Relaxed surfaces of YMn2Ge2 (I4/mmm)

Miller indices refer to the conventional cell with roughly a = 4.1 Å, c = 11.0 Å. A slab's termination, or an adsorbate's site, needn't be the most stable one. Unless it was free, the lattice is the bulk crystal's, which may come from another functional.

A (103) slab (24 Ge, 24 Mn and 12 Y atoms), relaxed in RPBE:
60
Lattice="4.083 0 0 0 32.7755 0 0 0 22.1311" pbc="T T F"
Ge 2.042 6.283 7.786
Ge 2.042 22.67 7.786
Mn 0 0.586 7.931
Mn 2.042 8.779 7.892
Ge 0 14.49 7.9
Mn 0 16.974 7.931
Mn 2.042 25.167 7.892
Ge 0 30.878 7.9
Ge 2.042 1.902 8.507
Y 0 4.2 8.482
Ge 2.042 18.289 8.507
Y 0 20.588 8.482
Ge 0 10.069 8.571
Y 2.042 12.406 8.578
Ge 0 26.457 8.571
Y 2.042 28.794 8.578
Mn 0 7.455 8.899
Mn 0 23.843 8.899
Mn 2.042 15.709 8.972
Mn 2.042 32.097 8.972
Mn 2.042 5.973 10.327
Mn 2.042 22.361 10.327
Mn 0 14.192 10.447
Mn 0 30.58 10.447
Ge 2.042 3.441 10.655
Ge 0 11.669 10.72
Ge 2.042 19.829 10.655
Ge 0 28.057 10.72
Y 0 1.128 11.066
Y 2.042 9.322 11.066
Y 0 17.516 11.066
Y 2.042 25.71 11.066
Ge 0 6.975 11.411
Ge 0 23.363 11.411
Ge 2.042 15.203 11.476
Ge 2.042 31.591 11.476
Mn 0 4.452 11.684
Mn 0 20.84 11.684
Mn 2.042 12.671 11.804
Mn 2.042 29.059 11.804
Mn 2.042 2.935 13.159
Mn 0 11.189 13.232
Mn 2.042 19.323 13.159
Mn 0 27.577 13.232
Ge 2.042 0.355 13.624
Y 2.042 6.238 13.553
Ge 0 8.575 13.56
Y 0 14.444 13.649
Ge 2.042 16.743 13.624
Y 2.042 22.626 13.553
Ge 0 24.963 13.56
Y 0 30.832 13.649
Mn 0 1.67 14.201
Ge 0 4.154 14.231
Mn 2.042 9.865 14.239
Mn 0 18.058 14.201
Ge 0 20.542 14.231
Mn 2.042 26.253 14.239
Ge 2.042 12.362 14.345
Ge 2.042 28.75 14.345

A (103) slab with N added as an adsorbate (48 Ge, 48 Mn, 1 N and 24 Y atoms, net moment 1.7 μB), relaxed in RPBE with the first 64 atoms held:
121
Lattice="8.1661 0 0 0 32.7755 0 0 0 22.1311" pbc="T T F"
Ge 2.042 6.283 6.536
Ge 6.125 6.283 6.536
Ge 2.042 22.67 6.536
Ge 6.125 22.67 6.536
Mn 2.042 8.779 6.642
Mn 6.125 8.779 6.642
Mn 2.042 25.167 6.642
Mn 6.125 25.167 6.642
Mn 0 0.586 6.681
Mn 4.083 0.586 6.681
Ge 0 14.49 6.65
Ge 4.083 14.49 6.65
Mn 0 16.974 6.681
Mn 4.083 16.974 6.681
Ge 0 30.878 6.65
Ge 4.083 30.878 6.65
Y 0 4.2 7.232
Y 4.083 4.2 7.232
Y 0 20.588 7.232
Y 4.083 20.588 7.232
Ge 2.042 1.902 7.257
Ge 6.125 1.902 7.257
Ge 0 10.069 7.321
Ge 4.083 10.069 7.321
Y 2.042 12.406 7.328
Y 6.125 12.406 7.328
Ge 2.042 18.289 7.257
Ge 6.125 18.289 7.257
Ge 0 26.457 7.321
Ge 4.083 26.457 7.321
Y 2.042 28.794 7.328
Y 6.125 28.794 7.328
Mn 0 7.455 7.649
Mn 4.083 7.455 7.649
Mn 0 23.843 7.649
Mn 4.083 23.843 7.649
Mn 2.042 15.709 7.722
Mn 6.125 15.709 7.722
Mn 2.042 32.097 7.722
Mn 6.125 32.097 7.722
Mn 2.042 5.973 9.077
Mn 6.125 5.973 9.077
Mn 2.042 22.361 9.077
Mn 6.125 22.361 9.077
Mn 0 14.192 9.197
Mn 4.083 14.192 9.197
Mn 0 30.58 9.197
Mn 4.083 30.58 9.197
Ge 2.042 3.441 9.405
Ge 6.125 3.441 9.405
Ge 2.042 19.829 9.405
Ge 6.125 19.829 9.405
Ge 0 11.669 9.47
Ge 4.083 11.669 9.47
Ge 0 28.057 9.47
Ge 4.083 28.057 9.47
Y 0 1.128 9.816
Y 4.083 1.128 9.816
Y 2.042 9.322 9.816
Y 6.125 9.322 9.816
Y 0 17.516 9.816
Y 4.083 17.516 9.816
Y 2.042 25.71 9.816
Y 6.125 25.71 9.816
Ge 0 7.033 10.215
Ge 4.083 7 10.162
Ge 2.043 15.215 10.223
Ge 6.123 15.215 10.223
Ge 0 23.363 10.159
Ge 4.083 23.363 10.159
Ge 2.041 31.582 10.222
Ge 6.125 31.582 10.222
Mn 0 4.493 10.409
Mn 4.083 4.452 10.43
Mn 0 20.842 10.432
Mn 4.083 20.842 10.432
Mn 2.044 12.687 10.536
Mn 6.122 12.687 10.536
Mn 2.042 29.053 10.552
Mn 6.125 29.053 10.552
Mn 2.042 2.892 11.901
Mn 6.124 2.892 11.901
Mn 2.041 19.331 11.911
Mn 6.125 19.331 11.911
Mn 4.083 11.188 11.975
Mn 0 11.382 11.999
Mn 0 27.568 11.981
Mn 4.083 27.568 11.981
Y 2.123 6.165 12.313
Y 6.043 6.165 12.313
Y 2.041 22.626 12.302
Y 6.125 22.626 12.302
Ge 0 24.958 12.31
Ge 4.083 24.958 12.31
Ge 2.04 0.323 12.373
Ge 6.126 0.323 12.373
Ge 4.083 8.635 12.37
Y 0 14.483 12.406
Y 4.083 14.48 12.399
Ge 2.043 16.755 12.376
Ge 6.123 16.755 12.376
Y 0 30.813 12.396
Y 4.083 30.814 12.395
Ge 0 8.058 12.818
Mn 0 1.624 12.949
Ge 0 4.101 12.929
Mn 0 18.065 12.947
Mn 4.083 18.069 12.948
Mn 4.083 1.611 12.956
Ge 4.083 4.074 12.992
Mn 1.906 9.824 12.997
Mn 6.26 9.824 12.997
Ge 0 20.546 12.982
Ge 4.083 20.549 12.981
Mn 2.042 26.244 12.992
Mn 6.125 26.244 12.992
Ge 2.095 12.388 13.057
Ge 6.071 12.388 13.057
Ge 2.042 28.737 13.093
Ge 6.124 28.737 13.093
N 0 9.952 13.246

A (103) slab with N added as an adsorbate (48 Ge, 48 Mn, 1 N and 24 Y atoms, net moment 0.3 μB), relaxed in RPBE with the first 64 atoms held:
121
Lattice="8.1661 0 0 0 32.7755 0 0 0 22.1311" pbc="T T F"
Ge 2.042 6.283 6.536
Ge 6.125 6.283 6.536
Ge 2.042 22.67 6.536
Ge 6.125 22.67 6.536
Mn 2.042 8.779 6.642
Mn 6.125 8.779 6.642
Mn 2.042 25.167 6.642
Mn 6.125 25.167 6.642
Mn 0 0.586 6.681
Mn 4.083 0.586 6.681
Ge 0 14.49 6.65
Ge 4.083 14.49 6.65
Mn 0 16.974 6.681
Mn 4.083 16.974 6.681
Ge 0 30.878 6.65
Ge 4.083 30.878 6.65
Y 0 4.2 7.232
Y 4.083 4.2 7.232
Y 0 20.588 7.232
Y 4.083 20.588 7.232
Ge 2.042 1.902 7.257
Ge 6.125 1.902 7.257
Ge 0 10.069 7.321
Ge 4.083 10.069 7.321
Y 2.042 12.406 7.328
Y 6.125 12.406 7.328
Ge 2.042 18.289 7.257
Ge 6.125 18.289 7.257
Ge 0 26.457 7.321
Ge 4.083 26.457 7.321
Y 2.042 28.794 7.328
Y 6.125 28.794 7.328
Mn 0 7.455 7.649
Mn 4.083 7.455 7.649
Mn 0 23.843 7.649
Mn 4.083 23.843 7.649
Mn 2.042 15.709 7.722
Mn 6.125 15.709 7.722
Mn 2.042 32.097 7.722
Mn 6.125 32.097 7.722
Mn 2.042 5.973 9.077
Mn 6.125 5.973 9.077
Mn 2.042 22.361 9.077
Mn 6.125 22.361 9.077
Mn 0 14.192 9.197
Mn 4.083 14.192 9.197
Mn 0 30.58 9.197
Mn 4.083 30.58 9.197
Ge 2.042 3.441 9.405
Ge 6.125 3.441 9.405
Ge 2.042 19.829 9.405
Ge 6.125 19.829 9.405
Ge 0 11.669 9.47
Ge 4.083 11.669 9.47
Ge 0 28.057 9.47
Ge 4.083 28.057 9.47
Y 0 1.128 9.816
Y 4.083 1.128 9.816
Y 2.042 9.322 9.816
Y 6.125 9.322 9.816
Y 0 17.516 9.816
Y 4.083 17.516 9.816
Y 2.042 25.71 9.816
Y 6.125 25.71 9.816
Ge 4.084 6.968 10.152
Ge 8.165 6.976 10.159
Ge 2.044 15.192 10.226
Ge 6.122 15.221 10.211
Ge 0 23.365 10.16
Ge 4.083 23.365 10.16
Ge 2.041 31.591 10.225
Ge 6.124 31.592 10.225
Mn 4.082 4.449 10.433
Mn -0.001 4.455 10.431
Mn 0.001 20.844 10.432
Mn 4.083 20.844 10.431
Mn 6.127 12.693 10.523
Mn 2.033 12.662 10.586
Mn 2.041 29.061 10.552
Mn 6.125 29.061 10.552
Mn 2.041 2.93 11.907
Mn 6.122 2.932 11.909
Mn 0.014 11.143 11.938
Mn 2.041 19.334 11.91
Mn 6.125 19.333 11.912
Mn 0 27.576 11.982
Mn 4.083 27.576 11.982
Mn 4.07 11.217 12.075
Ge 4.072 8.556 12.243
Y 2.037 6.243 12.305
Y 6.123 6.232 12.305
Ge 8.15 8.546 12.319
Y 2.042 22.629 12.302
Y 6.125 22.629 12.303
Ge 0 24.964 12.31
Ge 4.083 24.964 12.311
Ge 2.04 0.352 12.375
Ge 6.124 0.352 12.376
Y 4.114 14.483 12.37
Y 8.145 14.525 12.383
Ge 2.047 16.758 12.362
Ge 6.119 16.761 12.378
Y 0 30.83 12.398
Y 4.083 30.83 12.398
Mn 0.006 18.067 12.939
Mn 4.079 18.069 12.943
Mn 4.082 1.667 12.953
Mn 8.165 1.668 12.952
Ge 0 4.15 12.977
Ge 4.078 4.15 12.977
Mn 2.015 9.885 12.956
Mn 6.12 9.855 12.964
Ge 6.19 12.37 13.039
Ge 0.001 20.549 12.981
Ge 4.083 20.55 12.981
Mn 2.041 26.253 12.991
Mn 6.125 26.253 12.991
Ge 2.041 28.748 13.093
Ge 6.124 28.748 13.093
Ge 1.86 12.492 13.223
N 3.131 11.124 13.704

A (103) slab with O added as an adsorbate (48 Ge, 48 Mn, 1 O and 24 Y atoms), relaxed in RPBE with the first 64 atoms held:
121
Lattice="8.1661 0 0 0 32.7755 0 0 0 22.1311" pbc="T T F"
Ge 2.042 6.283 6.536
Ge 6.125 6.283 6.536
Ge 2.042 22.67 6.536
Ge 6.125 22.67 6.536
Mn 2.042 8.779 6.642
Mn 6.125 8.779 6.642
Mn 2.042 25.167 6.642
Mn 6.125 25.167 6.642
Mn 0 0.586 6.681
Mn 4.083 0.586 6.681
Ge 0 14.49 6.65
Ge 4.083 14.49 6.65
Mn 0 16.974 6.681
Mn 4.083 16.974 6.681
Ge 0 30.878 6.65
Ge 4.083 30.878 6.65
Y 0 4.2 7.232
Y 4.083 4.2 7.232
Y 0 20.588 7.232
Y 4.083 20.588 7.232
Ge 2.042 1.902 7.257
Ge 6.125 1.902 7.257
Ge 0 10.069 7.321
Ge 4.083 10.069 7.321
Y 2.042 12.406 7.328
Y 6.125 12.406 7.328
Ge 2.042 18.289 7.257
Ge 6.125 18.289 7.257
Ge 0 26.457 7.321
Ge 4.083 26.457 7.321
Y 2.042 28.794 7.328
Y 6.125 28.794 7.328
Mn 0 7.455 7.649
Mn 4.083 7.455 7.649
Mn 0 23.843 7.649
Mn 4.083 23.843 7.649
Mn 2.042 15.709 7.722
Mn 6.125 15.709 7.722
Mn 2.042 32.097 7.722
Mn 6.125 32.097 7.722
Mn 2.042 5.973 9.077
Mn 6.125 5.973 9.077
Mn 2.042 22.361 9.077
Mn 6.125 22.361 9.077
Mn 0 14.192 9.197
Mn 4.083 14.192 9.197
Mn 0 30.58 9.197
Mn 4.083 30.58 9.197
Ge 2.042 3.441 9.405
Ge 6.125 3.441 9.405
Ge 2.042 19.829 9.405
Ge 6.125 19.829 9.405
Ge 0 11.669 9.47
Ge 4.083 11.669 9.47
Ge 0 28.057 9.47
Ge 4.083 28.057 9.47
Y 0 1.128 9.816
Y 4.083 1.128 9.816
Y 2.042 9.322 9.816
Y 6.125 9.322 9.816
Y 0 17.516 9.816
Y 4.083 17.516 9.816
Y 2.042 25.71 9.816
Y 6.125 25.71 9.816
Ge 0 6.98 10.149
Ge 4.083 6.977 10.198
Ge 2.043 15.209 10.224
Ge 6.124 15.209 10.224
Ge 0 23.361 10.159
Ge 4.083 23.362 10.159
Ge 2.042 31.581 10.221
Ge 6.124 31.581 10.221
Mn 0 4.461 10.336
Mn 4.083 4.471 10.436
Mn 0 20.84 10.431
Mn 4.083 20.841 10.431
Mn 2.042 12.682 10.548
Mn 6.124 12.682 10.548
Mn 2.042 29.052 10.553
Mn 6.124 29.052 10.553
Mn 2.108 2.89 11.867
Mn 6.058 2.89 11.867
Mn 2.042 19.323 11.91
Mn 6.124 19.323 11.91
Mn 4.083 11.182 11.99
Mn 0 11.269 11.967
Mn 0 27.564 11.982
Mn 4.083 27.564 11.982
Ge 0 8.73 12.171
Y 2.041 22.621 12.302
Y 6.125 22.621 12.302
Ge 0 24.955 12.31
Ge 4.083 24.955 12.311
Ge 2.062 0.333 12.366
Ge 6.104 0.333 12.366
Ge 4.083 8.549 12.36
Y 0 14.459 12.4
Y 4.083 14.451 12.398
Ge 2.043 16.747 12.373
Ge 6.123 16.747 12.373
Y 0 30.808 12.393
Y 4.083 30.803 12.396
Y 1.862 6.242 12.468
Y 6.304 6.242 12.468
Ge 0 3.913 12.779
Mn 0 1.498 13.039
Mn 4.083 1.662 12.993
Ge 4.083 4.162 12.965
Mn 2.043 9.886 12.991
Mn 6.123 9.886 12.991
Mn 0 18.059 12.952
Mn 4.083 18.061 12.954
Ge 0 20.541 12.979
Ge 4.083 20.542 12.979
Mn 2.041 26.24 12.992
Mn 6.125 26.24 12.992
Ge 2.045 12.38 13.093
Ge 6.121 12.38 13.093
Ge 2.04 28.732 13.095
Ge 6.126 28.732 13.095
O 0 5.694 13.572

A (103) slab (48 Ge, 48 Mn and 24 Y atoms), relaxed in RPBE with the first 64 atoms held:
120
Lattice="8.1661 0 0 0 32.7755 0 0 0 22.1311" pbc="T T F"
Ge 2.042 6.283 6.536
Ge 6.125 6.283 6.536
Ge 2.042 22.67 6.536
Ge 6.125 22.67 6.536
Mn 2.042 8.779 6.642
Mn 6.125 8.779 6.642
Mn 2.042 25.167 6.642
Mn 6.125 25.167 6.642
Mn 0 0.586 6.681
Mn 4.083 0.586 6.681
Ge 0 14.49 6.65
Ge 4.083 14.49 6.65
Mn 0 16.974 6.681
Mn 4.083 16.974 6.681
Ge 0 30.878 6.65
Ge 4.083 30.878 6.65
Y 0 4.2 7.232
Y 4.083 4.2 7.232
Y 0 20.588 7.232
Y 4.083 20.588 7.232
Ge 2.042 1.902 7.257
Ge 6.125 1.902 7.257
Ge 0 10.069 7.321
Ge 4.083 10.069 7.321
Y 2.042 12.406 7.328
Y 6.125 12.406 7.328
Ge 2.042 18.289 7.257
Ge 6.125 18.289 7.257
Ge 0 26.457 7.321
Ge 4.083 26.457 7.321
Y 2.042 28.794 7.328
Y 6.125 28.794 7.328
Mn 0 7.455 7.649
Mn 4.083 7.455 7.649
Mn 0 23.843 7.649
Mn 4.083 23.843 7.649
Mn 2.042 15.709 7.722
Mn 6.125 15.709 7.722
Mn 2.042 32.097 7.722
Mn 6.125 32.097 7.722
Mn 2.042 5.973 9.077
Mn 6.125 5.973 9.077
Mn 2.042 22.361 9.077
Mn 6.125 22.361 9.077
Mn 0 14.192 9.197
Mn 4.083 14.192 9.197
Mn 0 30.58 9.197
Mn 4.083 30.58 9.197
Ge 2.042 3.441 9.405
Ge 6.125 3.441 9.405
Ge 2.042 19.829 9.405
Ge 6.125 19.829 9.405
Ge 0 11.669 9.47
Ge 4.083 11.669 9.47
Ge 0 28.057 9.47
Ge 4.083 28.057 9.47
Y 0 1.128 9.816
Y 4.083 1.128 9.816
Y 2.042 9.322 9.816
Y 6.125 9.322 9.816
Y 0 17.516 9.816
Y 4.083 17.516 9.816
Y 2.042 25.71 9.816
Y 6.125 25.71 9.816
Ge 0 6.976 10.161
Ge 4.083 6.977 10.16
Ge 2.041 15.203 10.225
Ge 6.125 15.203 10.225
Ge 0 23.363 10.16
Ge 4.083 23.363 10.16
Ge 2.042 31.591 10.224
Ge 6.124 31.591 10.224
Mn 0 4.454 10.43
Mn 4.083 4.456 10.428
Mn 0 20.841 10.43
Mn 4.083 20.841 10.43
Mn 2.042 12.673 10.551
Mn 6.124 12.673 10.551
Mn 2.042 29.061 10.551
Mn 6.125 29.061 10.551
Mn 2.041 2.931 11.908
Mn 6.125 2.931 11.908
Mn 2.042 19.318 11.908
Mn 6.125 19.318 11.908
Mn 0 11.185 11.981
Mn 4.083 11.187 11.98
Mn 0 27.574 11.982
Mn 4.083 27.575 11.982
Y 2.042 6.233 12.301
Y 6.124 6.233 12.301
Ge 0 8.572 12.315
Ge 4.083 8.573 12.31
Y 2.042 22.621 12.302
Y 6.125 22.621 12.302
Ge 0 24.96 12.311
Ge 4.083 24.96 12.311
Ge 2.041 0.352 12.376
Ge 6.126 0.352 12.376
Y 0 14.439 12.398
Y 4.083 14.44 12.398
Ge 2.041 16.738 12.376
Ge 6.125 16.738 12.376
Y 0 30.831 12.398
Y 4.083 30.83 12.397
Mn 0 1.673 12.946
Mn 4.083 1.665 12.954
Ge 4.083 4.148 12.977
Ge 0 4.154 12.981
Mn 2.042 9.86 12.992
Mn 6.124 9.86 12.992
Mn 0 18.054 12.953
Mn 4.083 18.054 12.953
Ge 0 20.537 12.977
Ge 4.083 20.537 12.977
Mn 2.041 26.251 12.99
Mn 6.125 26.251 12.99
Ge 2.042 12.357 13.091
Ge 6.124 12.357 13.091
Ge 2.041 28.748 13.092
Ge 6.125 28.748 13.092
